Relaxed structures from a DFT study of these cases:
- a 2-atom Mo cluster on TiN(111), with a full layer of F in the places of the next N
- a single Mo adatom on TiN(111), with a full layer of F in the places of the next N
- a 3-atom Mo cluster on TiN(111), with a full layer of F in the places of the next N
- a 4-atom Mo cluster on TiN(111), with a full layer of F in the places of the next N
- a 5-atom Mo cluster on TiN(111), with a full layer of F in the places of the next N
- a 6-atom Mo cluster on TiN(111), with a full layer of F in the places of the next N

They can include metastable forms and reference structures, such as a clean host or a free molecule. Learned potentials proposed many of the starting structures, and made any amorphous part.

A slab (F12Mo6N36O12Ti48, net moment 0.8 μB), relaxed in r2SCAN+rVV10 with the first 48 atoms held:
114
Lattice="10.3475 0 0 -5.1737 8.9612 0 0 0 27.9" pbc="T T F"
O 1.725 0 2
O 6.898 0 2
O -0.862 1.494 2
O 4.311 1.494 2
O 1.725 2.987 2
O 6.898 2.987 2
O -0.862 4.481 2
O 4.311 4.481 2
O -3.449 5.974 2
O 1.725 5.974 2
O -0.862 7.468 2
O 4.311 7.468 2
Ti 3.449 0 2.95
Ti 8.623 0 2.95
Ti 0.862 1.494 2.95
Ti 6.036 1.494 2.95
Ti -1.725 2.987 2.95
Ti 3.449 2.987 2.95
Ti 0.862 4.481 2.95
Ti 6.036 4.481 2.95
Ti -1.725 5.974 2.95
Ti 3.449 5.974 2.95
Ti -4.312 7.468 2.95
Ti 0.862 7.468 2.95
N 0 0 4.17
N 5.174 0 4.17
N 2.587 1.494 4.17
N 7.761 1.494 4.17
N 0 2.987 4.17
N 5.174 2.987 4.17
N -2.587 4.481 4.17
N 2.587 4.481 4.17
N 0 5.974 4.17
N 5.174 5.974 4.17
N -2.587 7.468 4.17
N 2.587 7.468 4.17
Ti 1.725 0 5.389
Ti 6.898 0 5.389
Ti -0.862 1.494 5.389
Ti 4.311 1.494 5.389
Ti 1.725 2.987 5.389
Ti 6.898 2.987 5.389
Ti -0.862 4.481 5.389
Ti 4.311 4.481 5.389
Ti -3.449 5.974 5.389
Ti 1.725 5.974 5.389
Ti -0.862 7.468 5.389
Ti 4.311 7.468 5.389
N 8.627 -0.001 6.636
N 0.859 1.492 6.626
N 6.033 1.49 6.62
N -1.723 2.99 6.624
N 3.448 2.985 6.635
N 0.861 4.477 6.62
N 6.032 4.489 6.627
N -1.728 5.977 6.637
N 3.458 5.974 6.627
N 0.862 7.47 6.623
N 6.034 7.465 6.633
N -1.724 8.958 6.626
Ti 5.176 -0.001 7.865
Ti 2.58 1.483 7.868
Ti 7.753 1.505 7.86
Ti -0.001 2.989 7.862
Ti 5.184 2.986 7.866
Ti 2.58 4.489 7.868
Ti 7.751 4.479 7.876
Ti 0.012 5.973 7.862
Ti 5.18 5.983 7.883
Ti -2.599 7.476 7.885
Ti 2.587 7.458 7.873
Ti -5.161 8.956 7.885
N 6.905 2.977 8.998
N 1.711 5.974 9.001
N -3.451 8.956 9.031
N 6.873 0.004 9.087
N -0.853 1.508 9.107
N 4.319 1.48 9.097
N 1.711 2.987 9.093
N -0.849 4.463 9.093
N 4.321 4.496 9.11
N -0.856 7.483 9.108
N 6.876 5.988 9.151
N 4.337 7.457 9.151
Ti 3.392 0.026 10.182
Ti 8.583 0.011 10.152
Ti 0.917 1.459 10.176
Ti 6.071 1.557 10.176
Ti 3.445 2.981 10.166
Ti 8.551 2.992 10.176
Ti 6.084 4.385 10.166
Ti 0.903 4.536 10.174
Ti -1.697 5.952 10.159
Ti 3.343 5.97 10.168
Ti 0.901 7.413 10.173
Ti -4.266 7.54 10.239
F 5.191 0.012 11.36
F -0.001 2.994 11.369
F 10.192 0.207 11.535
F 2.616 1.542 11.479
F 7.767 1.479 11.476
F 5.154 2.989 11.468
F -2.575 4.506 11.478
F 2.596 4.461 11.465
F 5.075 5.809 11.461
F -0.003 5.958 11.463
F 2.588 7.494 11.464
F -2.267 7.444 11.593
Mo 5.401 6.304 13.595
Mo -3.035 7.421 13.654
Mo 5.111 8.918 13.804
Mo 4.346 7.453 15.47
Mo -3.625 8.901 15.503
Mo 6.399 6.732 16.154

A slab (F12Mo6N36O12Ti48), relaxed in r2SCAN+rVV10 with the first 48 atoms held:
114
Lattice="10.3475 0 0 -5.1737 8.9612 0 0 0 27.9" pbc="T T F"
O 1.725 0 2
O 6.898 0 2
O -0.862 1.494 2
O 4.311 1.494 2
O 1.725 2.987 2
O 6.898 2.987 2
O -0.862 4.481 2
O 4.311 4.481 2
O -3.449 5.974 2
O 1.725 5.974 2
O -0.862 7.468 2
O 4.311 7.468 2
Ti 3.449 0 2.95
Ti 8.623 0 2.95
Ti 0.862 1.494 2.95
Ti 6.036 1.494 2.95
Ti -1.725 2.987 2.95
Ti 3.449 2.987 2.95
Ti 0.862 4.481 2.95
Ti 6.036 4.481 2.95
Ti -1.725 5.974 2.95
Ti 3.449 5.974 2.95
Ti -4.312 7.468 2.95
Ti 0.862 7.468 2.95
N 0 0 4.17
N 5.174 0 4.17
N 2.587 1.494 4.17
N 7.761 1.494 4.17
N 0 2.987 4.17
N 5.174 2.987 4.17
N -2.587 4.481 4.17
N 2.587 4.481 4.17
N 0 5.974 4.17
N 5.174 5.974 4.17
N -2.587 7.468 4.17
N 2.587 7.468 4.17
Ti 1.725 0 5.389
Ti 6.898 0 5.389
Ti -0.862 1.494 5.389
Ti 4.311 1.494 5.389
Ti 1.725 2.987 5.389
Ti 6.898 2.987 5.389
Ti -0.862 4.481 5.389
Ti 4.311 4.481 5.389
Ti -3.449 5.974 5.389
Ti 1.725 5.974 5.389
Ti -0.862 7.468 5.389
Ti 4.311 7.468 5.389
N 3.462 0.01 6.617
N 8.627 0.02 6.625
N 0.869 1.501 6.623
N 6.035 1.495 6.632
N 3.44 2.979 6.617
N 8.609 2.983 6.619
N 0.86 4.469 6.609
N 6.026 4.474 6.625
N -1.729 5.963 6.615
N 3.455 5.968 6.604
N -4.304 7.476 6.619
N 0.871 7.472 6.617
Ti 5.151 2.983 7.845
Ti 2.596 4.49 7.841
Ti -0.003 5.978 7.819
Ti 5.163 6.005 7.843
Ti -2.553 7.481 7.829
Ti 2.621 7.469 7.821
Ti 0.008 0.014 7.851
Ti 2.604 1.47 7.883
Ti 7.751 1.508 7.892
Ti -0.037 2.986 7.85
Ti 7.736 4.456 7.873
Ti 0.005 8.941 7.881
N 1.709 2.976 9.019
N 4.308 4.463 9.044
N 1.738 5.971 9.035
N 1.757 0 9.099
N 6.886 0.043 9.09
N -0.866 1.507 9.127
N 4.301 1.488 9.102
N 6.943 2.983 9.135
N -0.877 4.455 9.066
N 6.881 5.94 9.057
N 4.296 7.43 9.055
N -0.877 7.538 9.088
Ti -1.679 5.996 10.079
Ti 0.884 7.451 10.111
Ti 6.025 7.473 10.095
Ti 3.477 8.901 10.128
Ti 3.378 3.01 10.248
Ti 0.878 4.448 10.155
Ti 5.973 4.386 10.23
Ti 3.432 5.854 10.235
Ti 0.891 1.548 10.267
Ti 5.963 1.632 10.282
Ti 3.426 0.098 10.386
Ti -1.596 3.011 10.445
F 7.743 1.287 11.325
F -2.61 4.718 11.295
F -2.693 7.281 11.279
F 5.26 6.06 11.376
F -0.1 6.192 11.4
F 2.582 7.416 11.427
F 5.146 8.849 11.388
F 0.232 8.93 11.355
F 6.158 3.08 11.905
Mo 0.557 3.135 12.288
F 3.326 0.058 12.449
F -1.432 3.031 12.529
Mo 2.313 4.825 12.536
Mo 2.697 1.89 12.782
Mo 4.318 3.557 12.798
F 1.94 5.666 14.421
Mo 1.185 2.048 14.739
Mo 2.555 3.658 14.865

A slab (F12Mo6N36O12Ti48, net moment 0.9 μB), relaxed in RPBE with the first 48 atoms held:
114
Lattice="10.3475 0 0 -5.1737 8.9612 0 0 0 27.9" pbc="T T F"
O 1.725 0 2
O 6.898 0 2
O -0.862 1.494 2
O 4.311 1.494 2
O 1.725 2.987 2
O 6.898 2.987 2
O -0.862 4.481 2
O 4.311 4.481 2
O -3.449 5.974 2
O 1.725 5.974 2
O -0.862 7.468 2
O 4.311 7.468 2
Ti 3.449 0 2.95
Ti 8.623 0 2.95
Ti 0.862 1.494 2.95
Ti 6.036 1.494 2.95
Ti -1.725 2.987 2.95
Ti 3.449 2.987 2.95
Ti 0.862 4.481 2.95
Ti 6.036 4.481 2.95
Ti -1.725 5.974 2.95
Ti 3.449 5.974 2.95
Ti -4.312 7.468 2.95
Ti 0.862 7.468 2.95
N 0 0 4.17
N 5.174 0 4.17
N 2.587 1.494 4.17
N 7.761 1.494 4.17
N 0 2.987 4.17
N 5.174 2.987 4.17
N -2.587 4.481 4.17
N 2.587 4.481 4.17
N 0 5.974 4.17
N 5.174 5.974 4.17
N -2.587 7.468 4.17
N 2.587 7.468 4.17
Ti 1.725 0 5.389
Ti 6.898 0 5.389
Ti -0.862 1.494 5.389
Ti 4.311 1.494 5.389
Ti 1.725 2.987 5.389
Ti 6.898 2.987 5.389
Ti -0.862 4.481 5.389
Ti 4.311 4.481 5.389
Ti -3.449 5.974 5.389
Ti 1.725 5.974 5.389
Ti -0.862 7.468 5.389
Ti 4.311 7.468 5.389
N 3.45 0 6.67
N 8.626 0 6.659
N 0.86 1.49 6.658
N 6.034 1.497 6.659
N -1.725 2.987 6.67
N 3.453 2.987 6.659
N 0.86 4.484 6.659
N 6.034 4.478 6.659
N -1.72 5.974 6.659
N 3.449 5.975 6.67
N -4.314 7.471 6.658
N 0.861 7.465 6.659
Ti 5.185 0 7.92
Ti 10.345 0 7.928
Ti 2.579 1.506 7.917
Ti 7.754 1.484 7.919
Ti 0.013 2.986 7.918
Ti 5.177 2.985 7.926
Ti -2.594 4.492 7.919
Ti 2.579 4.469 7.919
Ti 0.003 5.977 7.926
Ti 5.187 5.975 7.918
Ti -2.595 7.456 7.916
Ti 2.58 7.478 7.919
N 6.897 0 9.083
N 1.725 2.987 9.087
N -3.449 5.974 9.086
N 1.708 0 9.18
N 4.328 1.503 9.194
N 9.486 1.476 9.194
N 6.883 2.981 9.194
N -0.856 4.493 9.184
N 4.318 4.469 9.184
N 1.709 5.98 9.194
N -0.845 7.458 9.193
N 4.313 7.485 9.194
Ti 3.435 0 10.26
Ti 8.549 0 10.286
Ti 6.077 1.429 10.293
Ti 0.901 1.559 10.278
Ti -1.721 2.997 10.265
Ti 3.375 2.984 10.277
Ti 0.901 4.417 10.278
Ti 6.075 4.545 10.278
Ti -1.799 5.977 10.277
Ti 3.453 5.965 10.266
Ti -4.272 7.403 10.278
Ti 0.903 7.533 10.293
F 10.338 0 11.525
F 5.176 2.985 11.514
F 0.002 5.977 11.514
F 2.598 1.47 11.634
F -0.022 2.986 11.631
F -2.572 4.465 11.627
F 2.601 4.497 11.627
F 5.151 5.976 11.631
F -2.575 7.491 11.635
F -0.103 8.958 11.723
F 7.826 1.58 11.773
F 2.648 7.383 11.776
Mo 7.678 1.122 14.1
Mo 2.502 7.85 14.095
Mo 0.068 8.95 14.25
Mo 6.094 1.403 15.943
Mo 0.943 7.563 15.961
Mo 7.798 0.017 16.665

A slab (F12Mo6N36O12Ti48, net moment 0.6 μB), relaxed in PBEsol with the first 48 atoms held:
114
Lattice="10.3475 0 0 -5.1737 8.9612 0 0 0 27.9" pbc="T T F"
O 1.725 0 2
O 6.898 0 2
O -0.862 1.494 2
O 4.311 1.494 2
O 1.725 2.987 2
O 6.898 2.987 2
O -0.862 4.481 2
O 4.311 4.481 2
O -3.449 5.974 2
O 1.725 5.974 2
O -0.862 7.468 2
O 4.311 7.468 2
Ti 3.449 0 2.95
Ti 8.623 0 2.95
Ti 0.862 1.494 2.95
Ti 6.036 1.494 2.95
Ti -1.725 2.987 2.95
Ti 3.449 2.987 2.95
Ti 0.862 4.481 2.95
Ti 6.036 4.481 2.95
Ti -1.725 5.974 2.95
Ti 3.449 5.974 2.95
Ti -4.312 7.468 2.95
Ti 0.862 7.468 2.95
N 0 0 4.17
N 5.174 0 4.17
N 2.587 1.494 4.17
N 7.761 1.494 4.17
N 0 2.987 4.17
N 5.174 2.987 4.17
N -2.587 4.481 4.17
N 2.587 4.481 4.17
N 0 5.974 4.17
N 5.174 5.974 4.17
N -2.587 7.468 4.17
N 2.587 7.468 4.17
Ti 1.725 0 5.389
Ti 6.898 0 5.389
Ti -0.862 1.494 5.389
Ti 4.311 1.494 5.389
Ti 1.725 2.987 5.389
Ti 6.898 2.987 5.389
Ti -0.862 4.481 5.389
Ti 4.311 4.481 5.389
Ti -3.449 5.974 5.389
Ti 1.725 5.974 5.389
Ti -0.862 7.468 5.389
Ti 4.311 7.468 5.389
N 3.454 0 6.62
N 8.622 0 6.615
N 0.858 1.492 6.61
N 6.036 1.493 6.615
N 3.453 2.985 6.61
N 8.621 2.984 6.62
N 0.862 4.485 6.61
N 6.036 4.477 6.61
N -1.72 5.976 6.61
N 3.447 5.978 6.621
N 0.862 7.468 6.615
N 6.032 7.47 6.61
Ti 10.343 0 7.845
Ti 2.579 1.503 7.839
Ti 0.01 2.987 7.84
Ti 5.177 2.984 7.844
Ti -2.592 4.492 7.84
Ti 2.582 4.47 7.841
Ti 0.004 5.978 7.845
Ti 5.184 5.974 7.84
Ti -2.594 7.459 7.838
Ti 5.191 0 7.86
Ti 7.751 1.481 7.859
Ti 2.577 7.481 7.859
N 1.692 0 9.044
N 6.897 0 9.017
N 1.724 2.987 8.998
N -0.848 4.507 9.048
N 4.326 4.455 9.048
N -3.449 5.975 8.998
N 4.335 1.494 9.085
N 9.475 1.477 9.086
N 6.889 2.972 9.085
N 1.715 5.989 9.084
N -0.839 7.468 9.084
N 4.301 7.485 9.085
Ti 3.397 0 10.095
Ti 0.884 1.54 10.123
Ti -1.701 3.033 10.103
Ti 3.399 2.978 10.122
Ti 0.894 4.44 10.122
Ti 6.068 4.522 10.122
Ti 3.472 5.93 10.103
Ti -1.775 5.983 10.122
Ti 6.057 7.421 10.123
Ti 8.571 0 10.161
Ti 6.066 1.446 10.175
Ti 0.893 7.515 10.175
F 0.002 0 11.345
F 5.168 3.001 11.336
F -0.006 5.961 11.336
F 2.579 1.478 11.414
F 0 3.002 11.405
F -2.571 4.491 11.405
F 2.602 4.47 11.405
F 5.174 5.96 11.405
F -2.595 7.484 11.413
F 7.9 1.724 11.546
F 2.725 7.237 11.548
F -0.243 8.958 11.494
Mo 7.51 1.107 13.612
Mo 2.336 7.862 13.61
Mo -0.05 8.953 13.795
Mo 5.955 1.385 15.472
Mo 0.799 7.582 15.487
Mo 7.658 0.014 16.12
